Relaxed structures from a DFT study of Ge on Al's site next to a vacancy of Al in AlN (P63mc)

They can include metastable forms and reference structures, such as a clean host or a free molecule. Learned potentials proposed many of the starting structures, and made any amorphous part.

A periodic cell (Al148GeN150, net moment 2 μB), relaxed in r2SCAN:
299
Lattice="15.5355 0 0 -7.7677 13.4541 0 0 0 14.9367" pbc="T T T"
Al 0.003 1.797 0.004
Al 3.11 1.793 0.004
Al 6.218 1.791 0.005
Al 9.305 1.801 0.006
Al 12.442 1.803 0.017
Al -1.554 4.489 0.001
Al 1.554 4.489 0.004
Al 4.661 4.486 0.001
Al 7.768 4.486 0.001
Al 10.875 4.487 0.002
Al -3.108 7.177 0.001
Al -0.001 7.185 0.004
Al 3.106 7.182 0.006
Al 6.214 7.177 0.001
Al 9.321 7.176 0.001
Al -4.661 9.866 0.001
Al -1.555 9.866 0.002
Al 1.553 9.863 0.013
Al 4.657 9.85 0.007
Al 7.769 9.867 0.002
Al -6.212 12.557 0.001
Al -3.101 12.553 0.004
Al -0.004 12.56 0.007
Al 6.228 12.566 0.017
Ge 3.117 12.564 0.072
N 0.003 1.797 1.901
N 3.111 1.794 1.902
N 6.217 1.803 1.904
N 9.329 1.802 1.897
N 12.441 1.825 1.904
N -1.552 4.49 1.899
N 1.555 4.489 1.902
N 4.662 4.486 1.9
N 7.77 4.487 1.9
N 10.875 4.49 1.901
N -3.113 7.173 1.902
N -0.014 7.166 1.903
N 3.116 7.174 1.904
N 6.217 7.178 1.9
N 9.32 7.176 1.9
N 1.54 9.676 1.859
N -4.667 9.864 1.902
N -1.571 9.857 1.901
N 4.67 9.87 1.897
N 7.771 9.865 1.901
N -6.21 12.557 1.899
N -3.122 12.551 1.902
N -0.176 12.645 1.855
N 3.26 12.647 1.852
N 6.246 12.554 1.904
Al 1.556 0.897 2.49
Al 4.667 0.892 2.49
Al 7.786 0.911 2.512
Al 10.883 0.899 2.491
Al 13.981 0.897 2.488
Al 0.001 3.591 2.49
Al 3.108 3.589 2.49
Al 6.216 3.593 2.492
Al 9.325 3.592 2.492
Al 12.432 3.601 2.495
Al -1.56 6.276 2.493
Al 1.552 6.288 2.489
Al 4.665 6.279 2.492
Al 7.768 6.28 2.491
Al 10.871 6.28 2.492
Al -3.118 8.964 2.494
Al -0.029 8.966 2.511
Al 3.124 8.981 2.511
Al 6.218 8.972 2.492
Al 9.319 8.967 2.492
Al -1.574 11.635 2.512
Al -4.667 11.657 2.493
Al 4.665 11.667 2.491
Al 7.779 11.658 2.495
N 1.554 0.897 4.391
N 4.66 0.896 4.392
N 7.766 0.908 4.401
N 10.878 0.904 4.388
N 13.983 0.898 4.39
N -0.001 3.589 4.391
N 3.107 3.589 4.391
N 6.213 3.591 4.392
N 9.321 3.588 4.392
N 12.428 3.593 4.395
N -1.56 6.275 4.394
N 1.552 6.28 4.392
N 4.663 6.277 4.392
N 7.767 6.279 4.391
N 10.871 6.279 4.392
N -3.114 8.966 4.395
N -0.018 8.957 4.403
N 3.115 8.963 4.401
N 6.214 8.97 4.392
N 9.319 8.968 4.392
N -4.667 11.658 4.393
N -1.573 11.652 4.402
N 4.667 11.661 4.388
N 7.771 11.659 4.395
N 1.537 11.651 4.607
Al 0 1.795 4.978
Al 3.107 1.795 4.979
Al 6.21 1.799 4.982
Al 9.324 1.793 4.984
Al 12.43 1.797 4.977
Al -1.554 4.484 4.983
Al 1.553 4.485 4.979
Al 4.66 4.485 4.981
Al 7.767 4.485 4.981
Al 10.874 4.486 4.982
Al -3.111 7.174 4.983
Al -0.006 7.167 4.984
Al 3.109 7.171 4.982
Al 6.214 7.176 4.981
Al 9.319 7.175 4.982
Al 1.546 9.837 4.969
Al -4.665 9.865 4.983
Al -1.561 9.862 4.992
Al 4.66 9.87 4.983
Al 7.767 9.866 4.982
Al -6.216 12.558 4.983
Al -3.118 12.557 4.984
Al -0.03 12.566 4.971
Al 3.118 12.564 4.957
Al 6.217 12.558 4.977
N 0 1.795 6.879
N 3.105 1.795 6.88
N 6.21 1.798 6.882
N 9.321 1.796 6.883
N 12.429 1.796 6.879
N -1.554 4.484 6.883
N 1.553 4.484 6.88
N 4.659 4.485 6.881
N 7.766 4.486 6.881
N 10.874 4.486 6.882
N -3.11 7.174 6.883
N -0.003 7.169 6.884
N 3.108 7.171 6.882
N 6.214 7.175 6.881
N 9.319 7.175 6.882
N 1.55 9.848 6.887
N -4.664 9.866 6.883
N -1.559 9.864 6.889
N 4.661 9.866 6.883
N 7.767 9.866 6.882
N -6.216 12.559 6.883
N -3.115 12.559 6.884
N -0.018 12.565 6.887
N 3.114 12.562 6.879
N 6.216 12.558 6.879
Al 1.548 11.658 7.435
Al 1.553 0.898 7.469
Al 4.658 0.898 7.47
Al 7.764 0.901 7.468
Al 10.875 0.899 7.464
Al 13.982 0.898 7.465
Al 0 3.588 7.469
Al 3.106 3.588 7.469
Al 6.212 3.59 7.47
Al 9.32 3.59 7.469
Al 12.428 3.589 7.468
Al -1.556 6.276 7.472
Al 1.553 6.277 7.47
Al 4.66 6.277 7.47
Al 7.766 6.279 7.47
Al 10.873 6.279 7.471
Al -3.112 8.967 7.472
Al -0.005 8.964 7.47
Al 3.108 8.965 7.467
Al 6.214 8.969 7.469
Al 9.319 8.969 7.471
Al -4.665 11.66 7.472
Al -1.562 11.66 7.471
Al 4.662 11.661 7.464
Al 7.767 11.661 7.468
N 1.553 0.898 9.371
N 4.659 0.898 9.37
N 7.766 0.9 9.369
N 10.875 0.9 9.366
N 13.983 0.898 9.367
N 0 3.588 9.371
N 3.106 3.588 9.371
N 6.213 3.589 9.37
N 9.32 3.591 9.369
N 12.428 3.589 9.369
N -1.556 6.278 9.371
N 1.553 6.278 9.37
N 4.66 6.278 9.37
N 7.767 6.279 9.37
N 10.873 6.279 9.37
N -3.111 8.968 9.37
N -0.003 8.967 9.37
N 3.108 8.968 9.369
N 6.215 8.968 9.369
N 9.32 8.969 9.37
N -4.663 11.66 9.371
N -1.558 11.66 9.371
N 1.551 11.66 9.352
N 4.663 11.66 9.366
N 7.768 11.661 9.369
Al 9.319 1.797 9.95
Al 1.552 9.868 9.945
Al 4.661 9.864 9.95
Al 0 12.556 9.945
Al 3.104 12.556 9.934
Al 0 1.795 9.959
Al 3.106 1.795 9.96
Al 6.212 1.795 9.957
Al 12.43 1.796 9.952
Al -1.554 4.485 9.959
Al 1.553 4.485 9.96
Al 4.659 4.485 9.96
Al 7.766 4.486 9.958
Al 10.874 4.486 9.957
Al -3.109 7.175 9.959
Al -0.001 7.174 9.958
Al 3.106 7.174 9.957
Al 6.213 7.175 9.958
Al 9.32 7.176 9.959
Al -4.663 9.866 9.959
Al -1.557 9.865 9.954
Al 7.768 9.866 9.957
Al -6.215 12.558 9.959
Al -3.11 12.558 9.958
Al 6.216 12.559 9.952
N 3.108 12.559 11.84
N -0.001 1.794 11.86
N 3.107 1.795 11.861
N 6.213 1.794 11.857
N 9.322 1.796 11.852
N 12.429 1.795 11.855
N -1.554 4.485 11.859
N 1.553 4.486 11.861
N 4.66 4.486 11.86
N 7.767 4.485 11.859
N 10.874 4.485 11.857
N -3.108 7.176 11.859
N 0 7.176 11.857
N 3.106 7.176 11.857
N 6.213 7.176 11.859
N 9.32 7.176 11.859
N -4.662 9.867 11.859
N -1.556 9.866 11.851
N 1.554 9.872 11.852
N 4.661 9.867 11.852
N 7.767 9.867 11.857
N -6.215 12.558 11.859
N -3.108 12.559 11.857
N 0.004 12.556 11.852
N 6.214 12.559 11.855
Al 1.554 0.898 12.449
Al 4.661 0.897 12.45
Al 7.767 0.898 12.439
Al 10.874 0.896 12.413
Al 13.982 0.898 12.447
Al 0 3.589 12.449
Al 6.214 3.588 12.449
Al 9.321 3.59 12.444
Al 12.428 3.59 12.445
Al -1.554 6.281 12.448
Al 4.659 6.28 12.449
Al 7.767 6.279 12.447
Al 10.874 6.28 12.447
Al -3.108 8.97 12.447
Al -0.002 8.972 12.439
Al 3.106 8.97 12.44
Al 6.215 8.97 12.444
Al 9.321 8.97 12.447
Al -4.66 11.66 12.448
Al -1.554 11.658 12.438
Al 1.56 11.664 12.419
Al 4.659 11.661 12.414
Al 7.768 11.66 12.445
Al 3.107 3.589 12.45
Al 1.553 6.281 12.45
N 1.554 0.897 14.349
N 7.773 0.897 14.335
N 10.872 0.886 14.328
N 13.979 0.896 14.349
N -0.001 3.59 14.349
N 3.107 3.589 14.35
N 6.216 3.587 14.348
N 9.325 3.585 14.345
N 12.425 3.585 14.344
N -1.554 6.282 14.347
N 4.66 6.282 14.348
N 7.767 6.279 14.347
N 10.874 6.279 14.347
N -3.109 8.969 14.347
N -0.001 8.981 14.334
N 3.109 8.976 14.336
N 6.213 8.976 14.345
N 9.32 8.97 14.347
N -4.659 11.659 14.347
N -1.546 11.655 14.333
N 1.581 11.677 14.347
N 4.648 11.665 14.329
N 7.763 11.66 14.344
N 4.664 0.894 14.351
N 1.552 6.285 14.351

A periodic cell (Al148GeN150, charge -1, net moment 1 μB), relaxed in r2SCAN:
299
Lattice="15.5355 0 0 -7.7677 13.4541 0 0 0 14.9367" pbc="T T T"
Al -0.009 1.789 0.016
Al 3.101 1.792 0.007
Al 6.211 1.795 0.007
Al 9.312 1.799 0.021
Al 12.448 1.797 0.01
Al -1.554 4.484 0.002
Al 1.55 4.486 0.004
Al 4.659 4.49 0.007
Al 7.767 4.489 0.004
Al 10.874 4.486 0.004
Al -3.11 7.176 0.002
Al 0 7.175 0.002
Al 3.107 7.185 0.016
Al 6.212 7.191 0.016
Al 9.317 7.179 0.004
Al 1.56 9.847 0.01
Al -4.666 9.867 0.004
Al -1.556 9.866 0.004
Al 7.759 9.871 0.009
Al -6.23 12.551 0.016
Al -3.112 12.555 0.004
Al -0.009 12.562 0.021
Al 4.657 9.857 0.085
Ge 3.112 12.554 0.08
Al 6.22 12.564 0.085
N 0.01 1.831 1.908
N 3.106 1.794 1.904
N 6.213 1.794 1.904
N 9.31 1.827 1.907
N 12.425 1.809 1.898
N -1.558 4.492 1.901
N 1.55 4.486 1.902
N 4.659 4.484 1.904
N 7.769 4.485 1.901
N 10.875 4.492 1.903
N 3.079 7.148 1.908
N -3.109 7.176 1.901
N -0.009 7.174 1.901
N 6.237 7.15 1.907
N 9.327 7.173 1.903
N 4.655 9.681 1.884
N -4.656 9.861 1.903
N -1.56 9.862 1.903
N 1.539 9.861 1.898
N 7.779 9.859 1.903
N -6.182 12.549 1.907
N -0.035 12.55 1.907
N -3.108 12.555 1.901
N 2.93 12.659 1.854
N 6.371 12.654 1.884
Al 1.54 0.89 2.483
Al 4.657 0.895 2.489
Al 7.773 0.893 2.488
Al 10.876 0.901 2.488
Al 13.985 0.882 2.488
Al 0 3.597 2.494
Al 3.103 3.589 2.489
Al 6.214 3.591 2.489
Al 9.319 3.6 2.495
Al 12.428 3.589 2.491
Al -1.558 6.28 2.491
Al 1.545 6.273 2.494
Al 4.66 6.293 2.483
Al 7.772 6.276 2.493
Al 10.875 6.282 2.492
Al -3.11 8.967 2.492
Al -0.002 8.968 2.491
Al 3.121 8.973 2.488
Al 6.198 8.981 2.486
Al 9.317 8.971 2.491
Al -4.657 11.656 2.493
Al -1.566 11.655 2.495
Al 1.551 11.656 2.488
Al 7.749 11.668 2.486
N 1.554 0.898 4.391
N 4.661 0.896 4.392
N 7.766 0.897 4.392
N 10.87 0.907 4.389
N 13.986 0.92 4.399
N -0.001 3.597 4.396
N 3.105 3.588 4.392
N 6.215 3.587 4.392
N 9.321 3.593 4.396
N 12.426 3.592 4.394
N -1.557 6.28 4.393
N 1.544 6.273 4.396
N 4.66 6.277 4.391
N 7.775 6.271 4.396
N 10.877 6.279 4.394
N -3.107 8.967 4.394
N -0.006 8.968 4.394
N 3.088 8.953 4.399
N 6.232 8.953 4.398
N 9.328 8.965 4.394
N -4.651 11.656 4.396
N -1.559 11.657 4.397
N 1.542 11.658 4.389
N 7.791 11.652 4.398
N 4.665 11.657 4.628
Al 4.663 9.828 4.934
Al 6.248 12.574 4.935
Al 0.002 1.801 4.975
Al 3.105 1.793 4.976
Al 6.213 1.794 4.977
Al 9.319 1.798 4.975
Al 12.43 1.793 4.976
Al -1.555 4.486 4.981
Al 1.552 4.485 4.982
Al 4.659 4.486 4.976
Al 7.767 4.484 4.983
Al 10.875 4.486 4.981
Al -3.108 7.175 4.982
Al -0.002 7.175 4.981
Al 3.102 7.169 4.975
Al 6.219 7.17 4.974
Al 9.322 7.175 4.98
Al -4.661 9.865 4.98
Al -1.556 9.864 4.981
Al 1.554 9.864 4.976
Al 7.769 9.865 4.975
Al -6.208 12.555 4.974
Al -3.108 12.557 4.983
Al -0.005 12.556 4.975
Al 3.082 12.571 4.957
N 0.004 1.799 6.88
N 3.108 1.795 6.879
N 6.213 1.794 6.88
N 9.318 1.797 6.879
N 12.426 1.797 6.88
N -1.555 4.486 6.882
N 1.554 4.484 6.884
N 4.66 4.482 6.879
N 7.766 4.483 6.884
N 10.874 4.486 6.883
N -3.108 7.175 6.883
N -0.002 7.175 6.882
N 3.104 7.168 6.88
N 6.215 7.168 6.879
N 9.322 7.174 6.882
N -4.659 9.866 6.882
N -1.556 9.866 6.883
N 1.549 9.866 6.88
N 4.66 9.851 6.869
N 7.772 9.863 6.88
N -6.207 12.559 6.879
N -3.107 12.558 6.884
N -0.005 12.558 6.879
N 3.095 12.564 6.877
N 6.227 12.565 6.869
Al 4.665 11.657 7.424
Al 1.554 0.897 7.465
Al 4.659 0.898 7.469
Al 7.766 0.897 7.465
Al 10.874 0.899 7.462
Al 13.984 0.897 7.456
Al 0 3.588 7.469
Al 3.107 3.587 7.469
Al 6.212 3.587 7.469
Al 9.32 3.588 7.468
Al 12.428 3.588 7.467
Al -1.555 6.279 7.47
Al 1.553 6.277 7.469
Al 4.66 6.277 7.465
Al 7.767 6.278 7.468
Al 10.874 6.279 7.47
Al -3.109 8.969 7.47
Al -0.001 8.969 7.467
Al 3.107 8.966 7.456
Al 6.215 8.966 7.456
Al 9.321 8.969 7.467
Al -4.661 11.66 7.468
Al -1.555 11.66 7.468
Al 1.55 11.659 7.462
Al 7.77 11.66 7.456
N 4.661 11.659 9.341
N 1.554 0.898 9.367
N 4.66 0.898 9.371
N 7.766 0.897 9.368
N 10.873 0.899 9.365
N 13.982 0.898 9.36
N -0.001 3.589 9.369
N 3.107 3.587 9.37
N 6.213 3.587 9.371
N 9.32 3.588 9.37
N 12.427 3.59 9.368
N -1.555 6.279 9.371
N 1.552 6.278 9.369
N 4.66 6.277 9.367
N 7.767 6.278 9.369
N 10.874 6.279 9.37
N -3.108 8.969 9.37
N -0.003 8.968 9.368
N 3.105 8.968 9.36
N 6.214 8.968 9.36
N 9.322 8.968 9.367
N -4.661 11.66 9.369
N -1.555 11.66 9.37
N 1.55 11.66 9.365
N 7.768 11.66 9.36
Al 12.431 1.794 9.949
Al 1.554 9.863 9.949
Al 4.661 9.869 9.943
Al 3.112 12.553 9.936
Al 6.211 12.555 9.943
Al -0.001 1.792 9.955
Al 3.104 1.794 9.961
Al 6.212 1.794 9.96
Al 9.32 1.794 9.954
Al -1.554 4.484 9.958
Al 1.553 4.484 9.959
Al 4.659 4.486 9.961
Al 7.766 4.486 9.959
Al 10.874 4.485 9.958
Al -3.109 7.176 9.96
Al -0.001 7.175 9.958
Al 3.107 7.176 9.955
Al 6.212 7.178 9.956
Al 9.319 7.177 9.959
Al -4.663 9.867 9.959
Al -1.555 9.866 9.958
Al 7.765 9.867 9.95
Al -6.218 12.557 9.956
Al -3.11 12.557 9.959
Al -0.002 12.557 9.954
N 12.427 1.795 11.849
N 1.552 9.866 11.849
N 4.659 9.872 11.845
N 7.766 9.867 11.846
N 3.108 12.556 11.839
N 6.207 12.555 11.845
N -0.002 1.793 11.853
N 3.105 1.793 11.861
N 6.214 1.793 11.861
N 9.321 1.793 11.856
N -1.555 4.485 11.857
N 1.552 4.485 11.858
N 4.659 4.486 11.861
N 7.766 4.485 11.859
N 10.873 4.485 11.857
N -3.109 7.176 11.859
N -0.001 7.176 11.857
N 3.107 7.177 11.853
N 6.211 7.178 11.854
N 9.32 7.176 11.857
N -4.663 9.867 11.857
N -1.555 9.866 11.857
N -6.218 12.558 11.854
N -3.109 12.557 11.859
N 0 12.557 11.856
Al 10.878 0.892 12.419
Al 13.981 0.891 12.449
Al -0.001 3.585 12.45
Al 9.32 3.589 12.447
Al 12.427 3.587 12.445
Al -1.554 6.278 12.448
Al 1.555 6.28 12.45
Al 7.763 6.283 12.45
Al 10.872 6.28 12.449
Al -3.11 8.971 12.449
Al 0 8.97 12.445
Al 3.111 8.972 12.449
Al 6.211 8.975 12.449
Al 9.315 8.972 12.449
Al -4.667 11.661 12.45
Al -1.555 11.66 12.447
Al 1.559 11.659 12.419
Al 4.659 11.661 12.438
Al 7.76 11.659 12.449
Al 1.548 0.894 12.454
Al 4.658 0.897 12.451
Al 7.768 0.896 12.451
Al 3.105 3.588 12.452
Al 6.212 3.59 12.451
Al 4.66 6.284 12.454
N 4.66 0.896 14.35
N 10.878 0.884 14.331
N 13.975 0.9 14.334
N -0.003 3.588 14.346
N 6.214 3.588 14.35
N 9.324 3.583 14.345
N 12.423 3.586 14.344
N -1.556 6.279 14.347
N 1.551 6.28 14.346
N 7.766 6.28 14.346
N 10.873 6.279 14.347
N -3.109 8.97 14.347
N -0.002 8.974 14.344
N 3.101 8.973 14.334
N 6.213 8.98 14.334
N 9.32 8.97 14.346
N -4.664 11.66 14.346
N -1.549 11.659 14.345
N 1.566 11.663 14.331
N 7.757 11.655 14.334
N 1.548 0.894 14.351
N 7.771 0.895 14.352
N 3.106 3.588 14.35
N 4.66 6.283 14.351
N 4.638 11.673 14.353

A periodic cell (Al148GeN150, charge -2), relaxed in r2SCAN:
299
Lattice="15.5355 0 0 -7.7677 13.4541 0 0 0 14.9367" pbc="T T T"
Al -0.013 1.784 0.016
Al 3.099 1.791 0.008
Al 6.213 1.794 0.008
Al 9.317 1.794 0.02
Al 12.45 1.791 0.004
Al -1.554 4.482 0.003
Al 1.55 4.486 0.006
Al 4.659 4.492 0.008
Al 7.768 4.489 0.005
Al 10.875 4.485 0.005
Al -3.109 7.176 0.002
Al 0.001 7.176 0.003
Al 3.109 7.191 0.016
Al 6.211 7.197 0.015
Al 9.317 7.18 0.004
Al 1.566 9.848 0.004
Al -4.667 9.867 0.004
Al -1.554 9.865 0.005
Al 7.755 9.873 0.001
Al -6.235 12.548 0.015
Al -3.112 12.554 0.005
Al -0.003 12.56 0.02
Al 4.66 9.852 0.068
Ge 3.118 12.55 0.066
Al 6.225 12.564 0.068
N 4.655 9.667 1.847
N 2.925 12.662 1.834
N 6.384 12.661 1.847
N 0.01 1.833 1.906
N 3.107 1.794 1.904
N 6.214 1.793 1.904
N 9.313 1.825 1.906
N 12.426 1.806 1.892
N -1.558 4.492 1.901
N 1.549 4.486 1.902
N 4.66 4.484 1.904
N 7.771 4.484 1.902
N 10.876 4.491 1.903
N 3.077 7.146 1.906
N 6.24 7.148 1.905
N -3.108 7.176 1.901
N -0.01 7.175 1.901
N 9.329 7.173 1.902
N -4.656 9.86 1.902
N -1.559 9.861 1.903
N 1.541 9.861 1.892
N 7.778 9.86 1.894
N -6.178 12.548 1.905
N -0.032 12.548 1.906
N -3.106 12.554 1.902
Al 1.536 0.887 2.482
Al 4.657 0.894 2.49
Al 7.777 0.891 2.488
Al 10.883 0.89 2.493
Al 13.984 0.864 2.485
Al -0.001 3.594 2.494
Al 3.103 3.589 2.489
Al 6.214 3.591 2.49
Al 9.32 3.596 2.496
Al 12.429 3.583 2.492
Al -1.557 6.28 2.492
Al 1.547 6.275 2.494
Al 4.66 6.298 2.482
Al 7.771 6.278 2.493
Al 10.875 6.281 2.493
Al -3.11 8.967 2.493
Al 0.004 8.971 2.492
Al 3.136 8.983 2.485
Al 6.185 8.992 2.482
Al 9.311 8.975 2.49
Al -4.659 11.657 2.493
Al -1.562 11.656 2.496
Al 1.562 11.656 2.493
Al 7.733 11.673 2.482
N 1.554 0.898 4.39
N 4.66 0.896 4.392
N 7.765 0.898 4.392
N 10.868 0.906 4.389
N 13.984 0.915 4.395
N -0.001 3.597 4.396
N 3.105 3.588 4.392
N 6.214 3.588 4.392
N 9.32 3.593 4.396
N 12.426 3.59 4.394
N -1.557 6.28 4.393
N 1.545 6.274 4.396
N 4.659 6.277 4.39
N 7.774 6.272 4.395
N 10.876 6.279 4.394
N -3.107 8.967 4.394
N -0.004 8.969 4.394
N 3.092 8.957 4.395
N 6.225 8.958 4.394
N 9.325 8.967 4.393
N -4.653 11.657 4.395
N -1.559 11.658 4.396
N 1.542 11.661 4.389
N 7.783 11.656 4.394
N 4.656 11.662 4.809
Al -0.006 1.794 4.973
Al 3.102 1.792 4.975
Al 6.214 1.794 4.977
Al 9.324 1.793 4.977
Al 12.43 1.781 4.975
Al -1.556 4.483 4.98
Al 1.551 4.485 4.981
Al 4.659 4.489 4.975
Al 7.767 4.486 4.982
Al 10.875 4.484 4.98
Al -3.108 7.176 4.981
Al 0 7.177 4.98
Al 3.104 7.179 4.973
Al 6.215 7.181 4.971
Al 9.319 7.178 4.979
Al -4.664 9.866 4.979
Al -1.553 9.866 4.98
Al 1.564 9.871 4.975
Al 4.66 9.873 4.958
Al 7.757 9.872 4.972
Al -6.219 12.553 4.971
Al -3.109 12.556 4.982
Al 0.001 12.554 4.977
Al 3.113 12.553 4.983
Al 6.208 12.553 4.958
N 0.009 1.809 6.879
N 3.109 1.796 6.879
N 6.211 1.795 6.88
N 9.31 1.808 6.88
N 12.425 1.798 6.883
N -1.555 4.488 6.882
N 1.554 4.484 6.883
N 4.66 4.481 6.879
N 7.765 4.483 6.883
N 10.873 4.488 6.883
N -3.108 7.176 6.883
N -0.004 7.174 6.882
N 3.098 7.159 6.879
N 6.22 7.158 6.878
N 9.323 7.173 6.881
N 4.659 9.79 6.901
N -4.658 9.865 6.881
N -1.558 9.865 6.882
N 1.547 9.866 6.883
N 7.771 9.864 6.881
N -6.197 12.559 6.878
N -3.107 12.559 6.883
N -0.018 12.559 6.88
N 3.038 12.596 6.912
N 6.279 12.595 6.901
Al 4.663 11.658 7.239
Al 1.552 0.896 7.461
Al 4.659 0.898 7.468
Al 7.766 0.897 7.464
Al 10.865 0.905 7.471
Al 13.991 0.902 7.464
Al 0.001 3.59 7.467
Al 3.107 3.587 7.467
Al 6.212 3.588 7.468
Al 9.318 3.591 7.468
Al 12.427 3.586 7.465
Al -1.555 6.279 7.469
Al 1.552 6.276 7.467
Al 4.66 6.279 7.461
Al 7.767 6.277 7.466
Al 10.873 6.279 7.469
Al -3.109 8.969 7.469
Al 0 8.97 7.465
Al 3.107 8.958 7.464
Al 6.214 8.958 7.463
Al 9.318 8.971 7.463
Al -4.66 11.661 7.466
Al -1.559 11.661 7.468
Al 1.541 11.664 7.471
Al 7.777 11.665 7.463
N 4.66 11.66 9.283
N 1.555 0.899 9.364
N 4.659 0.898 9.371
N 7.764 0.899 9.368
N 10.871 0.912 9.372
N 13.983 0.911 9.367
N 0 3.592 9.369
N 3.107 3.587 9.37
N 6.212 3.587 9.371
N 9.319 3.591 9.371
N 12.427 3.595 9.366
N -1.556 6.279 9.37
N 1.55 6.276 9.369
N 4.66 6.275 9.364
N 7.769 6.276 9.369
N 10.874 6.279 9.37
N -3.108 8.968 9.37
N -0.008 8.966 9.366
N 3.095 8.96 9.367
N 6.224 8.96 9.365
N 9.327 8.966 9.364
N -4.658 11.66 9.369
N -1.559 11.66 9.371
N 1.538 11.655 9.372
N 7.78 11.656 9.365
Al 12.43 1.797 9.947
Al 1.551 9.862 9.947
Al 4.661 9.884 9.902
Al 7.768 9.865 9.947
Al 3.125 12.546 9.895
Al 6.198 12.547 9.902
Al 0 1.793 9.954
Al 3.104 1.793 9.959
Al 6.212 1.794 9.96
Al 9.319 1.795 9.955
Al -1.554 4.485 9.957
Al 1.552 4.485 9.959
Al 4.659 4.487 9.959
Al 7.766 4.487 9.959
Al 10.874 4.486 9.957
Al -3.109 7.176 9.959
Al -0.001 7.175 9.957
Al 3.107 7.175 9.954
Al 6.212 7.177 9.954
Al 9.319 7.177 9.957
Al -4.663 9.867 9.957
Al -1.555 9.866 9.957
Al -6.217 12.557 9.954
Al -3.11 12.557 9.959
Al -0.003 12.558 9.955
N 12.426 1.799 11.845
N 1.547 9.865 11.845
N 4.659 9.872 11.82
N 7.771 9.864 11.839
N 3.109 12.556 11.816
N 6.208 12.555 11.82
N 0.002 1.795 11.851
N 3.106 1.794 11.86
N 6.213 1.794 11.861
N 9.317 1.795 11.856
N -1.555 4.485 11.857
N 1.553 4.485 11.859
N 4.659 4.485 11.86
N 7.766 4.485 11.86
N 10.873 4.486 11.857
N -3.108 7.176 11.859
N -0.002 7.175 11.857
N 3.107 7.172 11.851
N 6.212 7.172 11.851
N 9.32 7.175 11.856
N -4.661 9.866 11.856
N -1.556 9.866 11.857
N -6.213 12.56 11.851
N -3.108 12.557 11.86
N -0.003 12.559 11.856
Al 10.879 0.887 12.405
Al 13.98 0.888 12.432
Al 9.321 3.588 12.448
Al 12.428 3.585 12.445
Al -1.554 6.278 12.449
Al 10.871 6.28 12.449
Al -3.11 8.971 12.449
Al 0.001 8.97 12.445
Al 3.113 8.974 12.432
Al 6.209 8.977 12.431
Al 9.314 8.973 12.448
Al -1.554 11.66 12.448
Al 1.563 11.66 12.405
Al 4.659 11.66 12.414
Al 7.758 11.66 12.431
Al 1.548 0.894 12.453
Al 4.658 0.897 12.452
Al 7.768 0.896 12.451
Al -0.001 3.583 12.45
Al 3.105 3.588 12.453
Al 6.212 3.59 12.452
Al 1.556 6.281 12.45
Al 4.66 6.284 12.453
Al 7.763 6.283 12.45
Al -4.668 11.661 12.45
N 10.879 0.883 14.317
N 13.975 0.904 14.315
N -0.003 3.588 14.345
N 9.324 3.583 14.345
N 12.423 3.587 14.343
N -1.556 6.279 14.347
N 1.552 6.28 14.345
N 7.767 6.28 14.345
N 10.873 6.278 14.347
N -3.108 8.97 14.347
N -0.003 8.974 14.343
N 3.097 8.971 14.315
N 6.218 8.977 14.314
N 9.322 8.968 14.344
N -4.663 11.659 14.345
N -1.548 11.659 14.345
N 1.567 11.662 14.317
N 4.64 11.672 14.329
N 7.762 11.652 14.314
N 1.549 0.894 14.35
N 4.66 0.896 14.35
N 7.771 0.894 14.352
N 3.106 3.588 14.351
N 6.214 3.588 14.35
N 4.66 6.283 14.35
